Relaxed structures from a DFT study of an O vacancy near the interface of orthorhombic Hf0.5Zr0.5O2(100) on amorphous SiO2

They can include metastable forms and reference structures, such as a clean host or a free molecule. Learned potentials proposed many of the starting structures, and made any amorphous part.

A periodic cell (Hf50O347Si74Zr50, charge +2), relaxed in HSE06:
521
Lattice="11.3553 11.343 0 -11.2586 11.343 0 0 0 25.8547" pbc="T T T"
O 2.895 6.025 0.014
O -1.567 19.33 0.037
O -0.045 21.601 0.048
O -1.587 7.995 0.056
O -0.057 10.211 0.111
O 0.422 6.83 0.23
O -6.342 7.652 0.236
O 4.98 7.657 0.21
O -4.027 8.856 0.237
O -4.5 12.409 0.17
O 6.809 12.432 0.182
O 2.935 17.355 0.171
O 7.288 8.864 0.276
O -1.93 13.235 0.299
O 9.381 13.255 0.276
O 0.405 18.14 0.331
O -8.847 10.935 0.384
O 2.498 10.962 0.426
O -6.347 15.496 0.385
O 4.949 15.486 0.407
Zr -2.171 4.157 0.95
Hf 1.146 5.035 0.983
Zr -8.853 13.177 0.975
Zr 2.462 13.192 0.983
Zr -2.133 15.474 0.977
Hf 1.15 16.348 1.005
Hf -7.743 9.309 1.079
Hf 3.61 9.345 1.111
Zr 0.039 19.947 1.217
Zr 4.64 5.859 1.263
Zr 0.011 8.552 1.277
Zr -4.471 10.691 1.293
Zr 6.851 10.715 1.292
Zr 4.696 17.191 1.31
Hf -3.091 7.41 1.406
Hf 10.513 11.951 1.432
Hf -5.348 14.139 1.36
Hf 5.968 14.143 1.369
Hf -3.03 18.743 1.421
Hf -0.799 11.942 1.468
O -0.37 3.768 1.834
O -2.513 10.758 1.763
O 8.799 10.763 1.754
O -7.016 12.981 1.789
O 4.293 12.969 1.787
O -4.714 6.212 1.873
O 1.912 8.476 1.869
O -0.34 15.065 1.868
O -4.68 17.557 1.873
O 1.912 19.811 1.899
O -5.996 10.099 2.408
O 5.327 10.091 2.405
O -3.585 14.678 2.438
O 7.743 14.684 2.426
O 0.924 1.093 2.451
O 2.01 3.388 2.464
O 3.101 5.58 2.533
O 0.99 12.434 2.472
O 2.067 14.747 2.465
O -2.419 5.624 2.58
O -1.433 7.943 2.588
O -2.377 16.96 2.603
O -1.348 19.276 2.577
O -7.149 7.918 2.666
O 4.184 7.893 2.666
O -0.279 10.232 2.721
O -4.786 12.375 2.747
O 3.237 16.93 2.654
O -0.231 21.582 2.695
O 6.525 12.376 2.751
O 0.669 6.25 2.879
O -3.834 8.721 2.947
O 0.752 17.498 2.941
O 7.496 8.7 2.973
O 3.033 10.736 3.042
O -8.291 10.761 3.025
O -5.991 15.436 2.977
O 5.341 15.407 3.001
O -1.511 1.658 3.087
O -1.463 12.983 3.114
Zr 0.245 2.853 3.616
Zr 2.435 7.345 3.616
Zr -6.664 11.862 3.624
Zr 4.651 11.864 3.634
Zr 0.306 14.197 3.64
Zr 2.475 18.677 3.63
Zr -4.246 5.124 3.656
Zr -2.046 9.704 3.745
Zr 9.274 9.698 3.739
Zr -4.205 16.47 3.657
Hf 3.419 4.087 3.983
Hf -1.015 6.318 4.028
Hf -5.657 8.6 3.97
Hf 5.667 8.596 3.978
Hf -10.047 10.886 3.987
Hf 1.266 10.888 4
Hf -3.313 13.165 4.031
Hf 8.005 13.168 4.023
Hf 3.48 15.429 4.029
Hf -0.954 17.65 4.035
O -0.947 4.268 4.518
O -5.465 6.546 4.476
O 5.847 6.548 4.485
O 1.269 8.802 4.497
O -3.197 11.12 4.541
O 8.119 11.119 4.532
O 3.569 13.341 4.473
O -7.734 13.357 4.463
O -0.903 15.596 4.538
O 1.313 20.147 4.51
O 0.519 1.288 5.019
O -6.233 10.353 5.03
O 5.081 10.351 5.031
O 0.566 12.628 5.038
O 2.775 5.818 5.059
O -1.73 8.102 5.069
O -3.959 14.913 5.058
O 7.357 14.911 5.055
O 2.811 17.164 5.122
O -1.678 19.443 5.067
O 1.685 3.56 5.225
O -2.827 5.834 5.222
O 1.74 14.895 5.246
O -2.776 17.173 5.231
O -7.351 8.085 5.268
O 3.958 8.085 5.269
O -0.576 10.379 5.287
O -5.058 12.645 5.344
O 6.252 12.644 5.343
O -0.53 21.725 5.275
O 0.214 6.548 5.695
O -4.324 8.835 5.663
O 6.984 8.834 5.672
O -8.812 11.106 5.706
O 2.494 11.1 5.717
O 9.241 13.384 5.743
O -6.567 15.615 5.696
O 4.749 15.616 5.712
O 0.25 17.885 5.718
O -2.078 13.379 5.758
Zr -2.196 4.089 6.301
Zr 4.586 6.34 6.278
Zr 0.082 8.635 6.279
Zr -4.448 10.898 6.296
Zr 6.864 10.897 6.294
Zr 2.362 13.145 6.298
Zr -8.943 13.154 6.279
Zr -2.147 15.429 6.31
Zr 4.627 17.693 6.288
Zr 0.133 19.977 6.279
Hf 1.363 5.138 6.643
Hf -3.186 7.436 6.601
Hf -7.653 9.687 6.616
Hf 3.66 9.684 6.621
Hf -0.893 11.981 6.622
Hf 10.419 11.982 6.61
Hf -3.131 18.775 6.602
Hf -5.406 14.235 6.662
Hf 5.908 14.229 6.668
Hf 1.414 16.482 6.667
O -4.877 6.252 7.115
O 1.925 8.587 7.138
O -4.829 17.595 7.118
O 1.978 19.922 7.139
O -0.358 4.002 7.168
O -2.627 10.85 7.189
O 8.683 10.854 7.184
O -7.123 13.108 7.195
O 4.186 13.105 7.2
O -0.313 15.341 7.188
O 0.831 1.144 7.583
O -1.407 7.965 7.645
O 0.878 12.483 7.6
O -1.358 19.305 7.647
O 3.136 5.679 7.657
O -5.896 10.243 7.654
O 5.413 10.246 7.655
O -3.634 14.788 7.721
O 7.677 14.787 7.713
O 3.197 17.012 7.691
O -2.531 5.699 7.843
O -0.272 10.225 7.838
O -0.22 21.569 7.823
O 1.99 3.407 7.932
O -7.031 7.99 7.87
O 4.272 7.993 7.876
O -2.481 17.04 7.854
O -4.736 12.513 7.985
O 6.572 12.512 7.985
O 2.037 14.746 7.953
O 0.758 6.286 8.326
O -3.78 8.582 8.326
O 7.527 8.584 8.326
O 0.812 17.625 8.344
O -1.528 1.775 8.412
O -8.23 10.837 8.366
O 3.077 10.838 8.373
O -1.481 13.116 8.426
O -6.013 15.329 8.411
O 5.295 15.318 8.422
Zr 0.185 2.888 8.943
Zr -4.364 5.227 8.914
Zr 2.503 7.433 8.873
Zr -2.078 9.743 8.892
Zr 9.235 9.741 8.884
Zr -4.31 16.571 8.918
Zr 2.558 18.776 8.884
Zr -6.51 11.986 8.961
Zr 4.798 11.987 8.967
Zr 0.233 14.229 8.96
Hf -10.079 10.826 9.14
Hf -1.092 6.427 9.18
Hf 1.229 10.824 9.152
Hf -1.04 17.766 9.192
Hf 3.432 4.032 9.346
Hf -5.598 8.71 9.292
Hf 5.712 8.712 9.292
Hf 7.988 13.273 9.348
Hf -3.323 13.277 9.352
Hf 3.478 15.386 9.359
O -5.598 6.618 9.688
O 5.713 6.623 9.689
O 1.227 8.773 9.666
O 1.273 20.117 9.652
O -0.974 4.369 9.831
O -0.917 15.704 9.86
O -2.991 11.287 9.983
O 8.319 11.286 9.981
O -7.71 13.318 9.999
O 3.599 13.319 10.012
O 0.653 1.222 10.09
O 0.698 12.56 10.108
O 2.744 5.826 10.236
O -1.698 8.165 10.242
O -6.131 10.475 10.248
O 5.174 10.473 10.249
O -1.644 19.505 10.234
O 2.784 17.172 10.261
O -2.884 5.98 10.404
O -0.58 10.381 10.375
O -3.941 15.057 10.413
O 7.359 15.053 10.4
O -2.831 17.319 10.409
O -0.53 21.725 10.355
O -7.405 8.208 10.546
O 1.614 3.541 10.62
O 3.894 8.208 10.562
O -5.052 12.805 10.633
O 6.256 12.798 10.634
O 1.658 14.884 10.65
O -4.275 8.966 10.95
O 7.032 8.966 10.946
O 0.027 6.572 11.005
O -6.582 15.655 11.042
O 0.07 17.899 11.024
O -2.139 2.219 11.133
O 2.278 10.847 11.122
O -9.03 10.852 11.109
O -2.09 13.561 11.146
O 4.721 15.661 11.053
Zr 4.468 6.407 11.44
Zr 0.135 8.673 11.448
Zr 4.508 17.757 11.448
Zr 0.194 20.015 11.439
Zr -2.263 4.281 11.486
Zr -9.079 12.89 11.509
Zr 2.227 12.896 11.518
Zr -2.203 15.621 11.506
Zr -4.559 10.973 11.684
Zr 6.745 10.966 11.688
Hf -1.278 11.76 11.668
Hf 10.025 11.754 11.654
Hf 1.225 5.254 11.827
Hf -3.065 7.567 11.841
Hf -3.012 18.911 11.836
Hf 1.273 16.598 11.874
Hf -5.346 14.394 12.102
Hf 5.948 14.384 12.097
O -4.913 6.403 12.151
O 6.394 6.388 12.154
O 1.811 8.269 12.329
Hf -7.942 9.519 12.306
Hf 3.359 9.508 12.31
O 1.881 19.603 12.292
O -0.446 3.986 12.511
O 0.264 1.478 12.589
O -2.846 11.124 12.604
O 8.458 11.13 12.6
O 0.319 12.82 12.613
O -0.417 15.311 12.613
O 2.999 5.802 12.804
O 3.053 17.16 12.832
O -1.403 8.191 12.908
O -1.346 19.528 12.882
O -0.28 21.678 12.927
O -2.527 5.808 12.994
O -0.336 10.346 12.965
O -7.792 12.322 12.967
O 3.498 12.322 12.985
O -2.473 17.16 12.992
O -6.124 10.399 13.086
O 5.164 10.394 13.088
O -5.174 12.619 13.135
O 6.118 12.611 13.137
O 4.62 7.74 13.179
O -6.684 7.753 13.176
O -3.804 15.165 13.231
O 7.489 15.158 13.207
O 1.885 3.254 13.264
O 1.938 14.616 13.291
Si 0.271 2.859 13.401
O -4.003 8.295 13.546
O 7.298 8.297 13.529
Si 0.34 14.177 13.463
Si -5.195 7.258 13.566
Si 6.114 7.251 13.565
O -6.735 14.745 13.561
O 4.574 14.747 13.574
O 0.795 5.833 13.755
Si 4.83 11.848 13.785
Si -6.464 11.853 13.781
O 0.858 17.199 13.793
Si -0.965 9.295 14.03
Si -0.891 20.626 14.007
Si -3.516 5.155 14.123
Si -3.445 16.513 14.136
O -8.568 9.87 14.179
O 2.733 9.857 14.213
Si 2.275 6.088 14.29
Si 2.339 17.472 14.326
Si 3.156 3.482 14.368
Si 3.214 14.853 14.389
O -4.828 6.03 14.605
O -4.763 17.38 14.615
O 0.385 20.087 14.82
O -0.279 2.657 14.859
O 0.307 8.77 14.875
O -0.089 13.871 14.954
O 9.244 9.592 15.128
O 2.884 4.861 15.154
O 2.537 7.398 15.167
Si 1.904 8.882 15.159
O -2.072 9.638 15.172
O 2.954 16.234 15.177
O 2.602 18.789 15.198
Si 1.957 20.28 15.177
O -6.488 12.019 15.412
O 4.796 12.006 15.416
O -2.658 4.939 15.477
O -8.406 13.678 15.477
O 2.899 13.702 15.496
O -2.56 16.331 15.477
O -10.882 11.633 16
Si -0.249 1.754 16.193
O 0.461 11.546 16.323
Si -0.164 13.03 16.317
O -1.872 7.322 16.388
Si -7.159 13.171 16.362
Si 4.143 13.166 16.365
O -6.221 14.506 16.518
O 5.102 14.478 16.532
O -1.67 18.675 16.455
Si -2.134 8.9 16.619
O -1.742 12.876 16.641
O 9.558 12.905 16.615
Si -1.968 20.269 16.61
Si -1.953 5.74 16.694
O 1.838 9.377 16.742
O -9.476 9.555 16.696
Si -1.829 17.093 16.709
O -0.538 5.02 17.031
O -0.468 16.263 17.044
Si 0.575 10.22 17.236
Si 0.644 21.83 17.156
O 0.528 2.643 17.305
O -3.783 14.421 17.276
O 7.532 14.399 17.333
O 7.866 9.138 17.407
O -3.537 9.159 17.435
O -0.751 21.008 17.397
O -0.857 9.502 17.481
O 0.564 13.878 17.49
Si 6.075 14.925 17.737
Si -5.239 14.954 17.712
Si -2.609 13.513 17.84
O 3.701 12.746 17.883
O -7.568 12.761 17.886
Si 8.735 13.496 17.865
Si -0.263 3.812 18.081
O -2.695 5.581 18.106
O -5.152 16.531 18.094
O 6.126 16.504 18.118
O -2.604 16.911 18.105
Si -0.226 15.13 18.177
O -10.407 11.314 18.518
O -1.59 3.102 18.698
O -3.267 12.296 18.675
O 8.127 12.28 18.719
O -1.585 14.401 18.74
O 1.016 10.675 18.812
Si -4.286 8.908 18.881
Si 7.195 8.927 18.874
Si -4.003 5.812 18.987
O 5.583 14.12 19.049
O -5.707 14.159 19.038
Si -3.915 17.156 18.972
O -5.889 9.057 19.173
O 5.582 9.162 19.181
O 0.616 4.372 19.306
O -4.022 7.385 19.284
O 7.315 7.382 19.276
Si -6.998 13.238 19.343
Si 4.287 13.218 19.338
O 0.627 15.664 19.404
O 1.476 6.905 19.606
O 1.252 18.244 19.705
O 7.94 9.92 19.904
O -3.574 9.96 19.909
O -1.307 11.199 19.961
Si 0.221 11.262 20.02
Si -2.94 11.421 19.967
Si 8.536 11.417 20.016
Si 0.388 22.315 19.994
O 10.115 11.376 20.142
O 4.742 11.901 20.138
O 0.546 20.729 20.106
O -6.509 11.949 20.159
Si 1.137 5.428 20.342
O -3.878 5.075 20.406
O -8.274 8.708 20.393
O 3.212 8.844 20.403
O 3.313 14 20.393
O -7.963 14.058 20.382
O -3.819 16.396 20.387
Si 1.177 16.786 20.401
Si 1.923 8.01 20.633
Si -6.674 8.786 20.598
Si 4.889 8.907 20.619
Si 1.541 19.58 20.581
O 2.671 16.443 20.874
O 2.557 5.104 20.985
O -10.198 11.776 21.144
O 5.113 15.672 21.249
O -6.221 15.792 21.231
O 5.268 7.529 21.346
O 0.928 11.714 21.301
O -3.2 12.244 21.292
O 7.962 12.169 21.301
O -6.145 7.456 21.353
Si 3.587 15.258 21.431
Si 3.553 3.92 21.463
O 0.121 5.77 21.55
O -6.304 9.945 21.667
O 5.168 10.03 21.73
Si -6.566 11.521 21.725
Si 4.753 11.586 21.725
Si -4.69 15.979 21.675
Si 6.621 15.971 21.697
O 0.241 16.852 21.718
O 0.907 8.219 21.827
O 1.087 19.288 22.108
O -4.091 14.594 22.225
O 7.319 14.627 22.236
O 3.28 11.724 22.32
O -7.963 11.842 22.398
Si 7.284 13.039 22.445
Si -4.002 13.012 22.455
Si -9.545 12.013 22.586
O -5.452 12.334 22.563
O 5.748 12.528 22.559
Si 1.766 11.989 22.709
O -4.809 5.794 22.817
Si 0.378 6.834 22.754
O -4.71 17.147 22.801
Si -5.851 7.038 22.897
Si 5.545 7.069 22.896
Si 0.498 17.974 22.868
O 3.348 3.69 23.05
O 3.34 15.03 23.018
O 1.387 2.147 23.167
O 1.409 13.47 23.19
O 1.675 6.573 23.617
O 4.136 6.757 23.589
O -0.919 6.891 23.669
O -5.146 8.24 23.744
O -10.044 10.927 23.684
O 4.144 18.022 23.666
O -0.861 18.113 23.715
O 6.24 8.254 23.759
O 1.27 10.876 23.754
O -3.134 12.792 23.796
O 8.123 12.766 23.798
O 1.675 17.581 23.876
Si 2.491 2.859 24.167
Si 2.526 14.224 24.169
Si 2.887 7.067 24.618
Si 2.889 18.301 24.688
O -7.959 13.092 24.985
O 3.322 13.077 24.95
O 2.76 8.575 25.146
O 2.736 19.829 25.178
Si -1.088 6.485 25.282
Si -5.421 8.686 25.259
Si 5.919 8.701 25.269
Si -10.152 11.097 25.274
Si -3.308 13.258 25.314
Si 7.993 13.275 25.303
Si -1.059 17.792 25.308
Si 1.173 11.067 25.352
O 1.864 3.6 25.516
O -0.595 4.859 25.519
O 1.91 14.932 25.529
O 5.251 10.126 25.647
O -0.563 16.155 25.57
O -6.086 10.108 25.653
O -3.801 14.755 25.664
O 7.507 14.775 25.654
O 0.597 1.22 25.784
O -2.644 5.926 25.811
O 0.641 12.537 25.809
O -2.607 17.242 25.849
